Relaxed crystal structures

CdSiP2 (P41212), relaxed in r2SCAN+rVV10:
{"group": "P4_12_12", "cell": {"a": 6.611, "c": 8.059}, "sites": [["Cd", "4a", 0.8137, 0.8137, 0], ["Si", "4a", 0.1833, 0.1833, 0], ["P", "8b", 0.34, 0.2953, 0.7733]]}
